Relaxed structures from a DFT study of CH3NC(CH3)NCH adsorbed on Ru/Si-terminated CsCl-type RuSi(110)

They can include metastable forms and reference structures, such as a clean host or a free molecule. Learned potentials proposed many of the starting structures, and made any amorphous part.

A slab (C4H7N2Ru32Si32), relaxed in rev-vdW-DF2 with the first 32 atoms held:
77
Lattice="10.1525 0 0 -3.3842 9.5719 0 0 0 25" pbc="T T F"
Ru 0.846 1.196 6
Si 3.384 1.196 6
Ru 5.922 1.196 6
Si 8.46 1.196 6
Si 0 3.59 6
Ru 2.538 3.59 6
Si 5.076 3.59 6
Ru 7.614 3.59 6
Ru -0.846 5.982 6
Si 1.692 5.982 6
Ru 4.23 5.982 6
Si 6.768 5.982 6
Si -1.692 8.375 6
Ru 0.846 8.375 6
Si 3.384 8.375 6
Ru 5.922 8.375 6
Si 0 0 8.072
Ru 2.538 0 8.072
Si 5.076 0 8.072
Ru 7.614 0 8.072
Ru -0.846 2.393 8.072
Si 1.692 2.393 8.072
Ru 4.23 2.393 8.072
Si 6.768 2.393 8.072
Si -1.692 4.786 8.072
Ru 0.846 4.786 8.072
Si 3.384 4.786 8.072
Ru 5.922 4.786 8.072
Ru -2.538 7.179 8.072
Si 0 7.179 8.072
Ru 2.538 7.179 8.072
Si 5.076 7.179 8.072
Ru 0.855 1.216 10.093
Ru 5.928 1.204 10.08
Ru 2.558 3.616 10.08
Ru 7.625 3.589 10.075
Ru -0.878 6.028 10.098
Ru 4.267 6.025 10.112
Ru 0.852 8.383 10.098
Ru 5.977 8.393 10.101
Si 3.375 1.194 10.163
Si 8.458 1.191 10.166
Si -0.008 3.568 10.159
Si 5.069 3.588 10.217
Si 1.694 5.973 10.202
Si 6.775 5.969 10.194
Si -1.691 8.385 10.203
Si 3.341 8.375 10.194
Ru 2.531 0.011 12.126
Ru 7.618 0 12.111
Ru 4.189 2.331 12.128
Ru 9.274 2.353 12.129
Ru 0.781 4.732 12.094
Ru 6.007 4.726 12.133
Si 5.043 7.261 12.137
Si 8.453 4.736 12.229
Ru 2.492 7.107 12.176
Ru 7.601 7.12 12.22
Si -0.011 7.175 12.229
Si 0.015 0.003 12.262
Si 1.636 2.366 12.329
Si 6.723 2.378 12.258
Si 1.709 9.486 12.295
Si 3.175 4.499 12.545
N 5.013 6.195 13.629
C 3.572 5.9 13.723
N 7.052 6.983 14.309
C 5.914 6.421 14.649
H 3.121 6.018 14.715
H -1.56 8.204 14.998
C -2.097 7.299 15.316
H -1.355 6.484 15.39
H 4.848 5.154 15.986
C 5.51 6.029 16.036
H -2.535 7.484 16.308
H 4.949 6.846 16.522
H 6.375 5.784 16.66

A slab (C4H7N2Ru32Si32), relaxed in rev-vdW-DF2 with the first 32 atoms held:
77
Lattice="10.1525 0 0 -3.3842 9.5719 0 0 0 25" pbc="T T F"
Ru 0.846 1.196 6
Si 3.384 1.196 6
Ru 5.922 1.196 6
Si 8.46 1.196 6
Si 0 3.59 6
Ru 2.538 3.59 6
Si 5.076 3.59 6
Ru 7.614 3.59 6
Ru -0.846 5.982 6
Si 1.692 5.982 6
Ru 4.23 5.982 6
Si 6.768 5.982 6
Si -1.692 8.375 6
Ru 0.846 8.375 6
Si 3.384 8.375 6
Ru 5.922 8.375 6
Si 0 0 8.072
Ru 2.538 0 8.072
Si 5.076 0 8.072
Ru 7.614 0 8.072
Ru -0.846 2.393 8.072
Si 1.692 2.393 8.072
Ru 4.23 2.393 8.072
Si 6.768 2.393 8.072
Si -1.692 4.786 8.072
Ru 0.846 4.786 8.072
Si 3.384 4.786 8.072
Ru 5.922 4.786 8.072
Ru -2.538 7.179 8.072
Si 0 7.179 8.072
Ru 2.538 7.179 8.072
Si 5.076 7.179 8.072
Ru 0.889 1.173 10.103
Ru 5.928 1.197 10.085
Ru 2.564 3.576 10.068
Ru 7.628 3.601 10.095
Ru 4.221 6 10.074
Ru 0.82 8.395 10.104
Ru 5.923 8.381 10.093
Si 3.394 1.2 10.195
Si 8.448 1.191 10.168
Si 0.016 3.566 10.158
Si 5.076 3.584 10.16
Ru -0.882 6.01 10.21
Si 1.71 5.969 10.167
Si 6.753 5.985 10.192
Si -1.7 8.38 10.179
Si 3.377 8.378 10.179
Ru 7.585 0.004 12.131
Ru 4.264 2.389 12.122
Ru 9.307 2.36 12.107
Ru 0.916 4.718 12.098
Ru 5.866 4.78 12.086
Ru 2.519 7.18 12.125
Si 1.704 2.368 12.225
Ru 7.429 7.301 12.211
Ru -0.885 9.536 12.206
Si 1.689 9.569 12.221
Si 10.096 0.05 12.263
Si 6.789 2.417 12.294
Si -1.602 4.634 12.321
Si 3.4 4.806 12.321
Si 0.078 7.113 12.251
Si 4.987 7.16 12.273
C -2.033 5.848 13.702
N -1.232 6.986 13.727
N -0.798 9.139 14.331
H 7.479 5.649 14.566
C -1.174 7.962 14.732
H 3.658 1.272 14.858
C 2.851 0.649 15.27
H 1.958 1.288 15.366
C -1.501 7.523 16.121
H 7.587 7.243 16.172
H 3.154 0.287 16.263
H -0.912 6.631 16.387
H -1.325 8.309 16.86

A slab (C4H7N2Ru32Si32), relaxed in rev-vdW-DF2 with the first 32 atoms held:
77
Lattice="10.1525 0 0 -3.3842 9.5719 0 0 0 25" pbc="T T F"
Ru 0.846 1.196 6
Si 3.384 1.196 6
Ru 5.922 1.196 6
Si 8.46 1.196 6
Si 0 3.59 6
Ru 2.538 3.59 6
Si 5.076 3.59 6
Ru 7.614 3.59 6
Ru -0.846 5.982 6
Si 1.692 5.982 6
Ru 4.23 5.982 6
Si 6.768 5.982 6
Si -1.692 8.375 6
Ru 0.846 8.375 6
Si 3.384 8.375 6
Ru 5.922 8.375 6
Si 0 0 8.072
Ru 2.538 0 8.072
Si 5.076 0 8.072
Ru 7.614 0 8.072
Ru -0.846 2.393 8.072
Si 1.692 2.393 8.072
Ru 4.23 2.393 8.072
Si 6.768 2.393 8.072
Si -1.692 4.786 8.072
Ru 0.846 4.786 8.072
Si 3.384 4.786 8.072
Ru 5.922 4.786 8.072
Ru -2.538 7.179 8.072
Si 0 7.179 8.072
Ru 2.538 7.179 8.072
Si 5.076 7.179 8.072
Ru 0.857 1.179 10.108
Ru 5.912 1.215 10.117
Ru 2.548 3.589 10.101
Si 5.102 3.618 10.137
Ru 7.614 3.597 10.08
Ru -0.844 5.995 10.086
Ru 4.192 5.999 10.116
Si -1.716 8.36 10.144
Ru 5.931 8.352 10.075
Si 3.381 1.215 10.216
Si 8.475 1.212 10.153
Si -0.006 3.593 10.166
Si 1.704 5.983 10.212
Si 6.771 5.991 10.184
Ru 0.855 8.392 10.176
Si 3.425 8.359 10.185
Ru 7.722 0.036 12.095
Ru 9.277 2.404 12.119
Ru 0.814 4.776 12.119
Ru 5.918 4.774 12.103
Ru -2.511 7.221 12.131
Ru 2.51 0.12 12.227
Si 1.596 2.434 12.226
Ru 4.168 2.406 12.209
Si -0.045 7.106 12.162
Si 5.106 7.195 12.232
Si 1.926 9.511 12.16
Si 6.732 2.381 12.328
Si 3.374 4.744 12.288
Si 8.433 4.776 12.271
Ru 2.595 7.147 12.261
Si 0.062 0.049 12.403
N 4.56 0.004 13.826
C 3.701 1.102 13.776
N 2.097 7.554 14.335
H 3.214 1.391 14.718
C 1.401 8.592 14.752
H 1.747 5.634 15.131
H 3.446 6.149 15.104
C 2.42 6.494 15.289
C 0.821 8.733 16.127
H 3.542 0.031 16.175
H 2.341 6.827 16.333
H 0.241 7.84 16.397
H 1.613 8.866 16.88

A slab (C4H7N2Ru32Si32), relaxed in rev-vdW-DF2 with the first 32 atoms held:
77
Lattice="10.1525 0 0 -3.3842 9.5719 0 0 0 25" pbc="T T F"
Ru 0.846 1.196 6
Si 3.384 1.196 6
Ru 5.922 1.196 6
Si 8.46 1.196 6
Si 0 3.59 6
Ru 2.538 3.59 6
Si 5.076 3.59 6
Ru 7.614 3.59 6
Ru -0.846 5.982 6
Si 1.692 5.982 6
Ru 4.23 5.982 6
Si 6.768 5.982 6
Si -1.692 8.375 6
Ru 0.846 8.375 6
Si 3.384 8.375 6
Ru 5.922 8.375 6
Si 0 0 8.072
Ru 2.538 0 8.072
Si 5.076 0 8.072
Ru 7.614 0 8.072
Ru -0.846 2.393 8.072
Si 1.692 2.393 8.072
Ru 4.23 2.393 8.072
Si 6.768 2.393 8.072
Si -1.692 4.786 8.072
Ru 0.846 4.786 8.072
Si 3.384 4.786 8.072
Ru 5.922 4.786 8.072
Ru -2.538 7.179 8.072
Si 0 7.179 8.072
Ru 2.538 7.179 8.072
Si 5.076 7.179 8.072
Ru 0.809 1.203 10.121
Ru 5.923 1.201 10.089
Ru 2.537 3.579 10.077
Ru 7.661 3.561 10.135
Ru -0.883 6.007 10.116
Ru 4.221 5.998 10.072
Ru 0.845 8.371 10.087
Ru 5.965 8.353 10.129
Si 3.384 1.195 10.171
Si 8.458 1.178 10.17
Si 0.015 3.577 10.199
Si 5.054 3.58 10.155
Si 1.709 5.995 10.168
Si 6.748 5.993 10.189
Si -1.692 8.376 10.217
Si 3.389 8.384 10.178
Ru 2.565 0.006 12.123
Ru 7.617 0.029 12.119
Ru 4.21 2.394 12.126
Ru 5.862 4.75 12.077
Ru 0.882 4.825 12.081
Ru 2.562 7.201 12.131
Si 6.728 2.372 12.239
Si 8.396 4.85 12.174
Si 0.052 7.228 12.221
Si 5.062 7.164 12.239
Si 0.009 0.041 12.272
Si 5.083 0.007 12.293
Ru -0.758 2.425 12.307
Si 1.73 2.401 12.259
Si 3.367 4.782 12.33
Ru 7.577 7.168 12.277
N -1.558 4.587 13.994
C -1.099 3.317 14.068
N -2.292 6.707 14.399
C -1.866 5.573 14.907
H -1.96 8.674 15.027
H -0.924 2.902 15.076
H 6.51 8.127 15.146
C -2.597 7.817 15.299
C -1.663 5.301 16.367
H -2.444 7.576 16.359
H -1.347 4.263 16.522
H -0.886 5.959 16.784
H 7.563 5.464 16.934

A slab (C4H7N2Ru32Si32), relaxed in rev-vdW-DF2 with the first 32 atoms held:
77
Lattice="10.1525 0 0 -3.3842 9.5719 0 0 0 25" pbc="T T F"
Ru 0.846 1.196 6
Si 3.384 1.196 6
Ru 5.922 1.196 6
Si 8.46 1.196 6
Si 0 3.59 6
Ru 2.538 3.59 6
Si 5.076 3.59 6
Ru 7.614 3.59 6
Ru -0.846 5.982 6
Si 1.692 5.982 6
Ru 4.23 5.982 6
Si 6.768 5.982 6
Si -1.692 8.375 6
Ru 0.846 8.375 6
Si 3.384 8.375 6
Ru 5.922 8.375 6
Si 0 0 8.072
Ru 2.538 0 8.072
Si 5.076 0 8.072
Ru 7.614 0 8.072
Ru -0.846 2.393 8.072
Si 1.692 2.393 8.072
Ru 4.23 2.393 8.072
Si 6.768 2.393 8.072
Si -1.692 4.786 8.072
Ru 0.846 4.786 8.072
Si 3.384 4.786 8.072
Ru 5.922 4.786 8.072
Ru -2.538 7.179 8.072
Si 0 7.179 8.072
Ru 2.538 7.179 8.072
Si 5.076 7.179 8.072
Ru 0.857 1.196 10.074
Ru 5.943 1.223 10.08
Ru 2.507 3.635 10.098
Ru 7.652 3.633 10.111
Ru -0.791 6 10.101
Ru 4.236 5.99 10.098
Ru 0.855 8.395 10.093
Ru 5.928 8.383 10.08
Si 3.376 1.174 10.158
Si 8.452 1.195 10.217
Si 0.007 3.576 10.194
Si 5.078 3.579 10.202
Si 1.693 5.991 10.203
Si 6.725 5.982 10.194
Si -1.695 8.369 10.166
Si 3.375 8.373 10.163
Ru -0.762 2.332 12.133
Ru 4.165 2.338 12.094
Si 8.427 4.867 12.138
Ru -2.535 7.178 12.111
Ru 2.531 7.189 12.126
Ru -0.879 9.531 12.128
Ru 4.188 9.509 12.128
Si 1.684 2.341 12.227
Ru 0.832 4.726 12.221
Ru 5.877 4.712 12.176
Si 3.373 4.781 12.228
Si 5.092 7.092 12.295
Si 0.014 7.181 12.263
Si 1.635 9.543 12.33
Si 6.723 9.556 12.258
Si 6.555 2.102 12.55
N 8.398 3.798 13.629
C 6.956 3.504 13.725
N 0.286 4.58 14.31
C -0.851 4.015 14.648
H 6.506 3.627 14.716
H 1.83 5.791 15.005
C 1.292 4.886 15.318
H 2.032 4.068 15.385
H 8.237 2.735 15.975
C -1.249 3.607 16.032
H 0.855 5.065 16.311
H 8.35 4.419 16.533
H -0.381 3.348 16.647
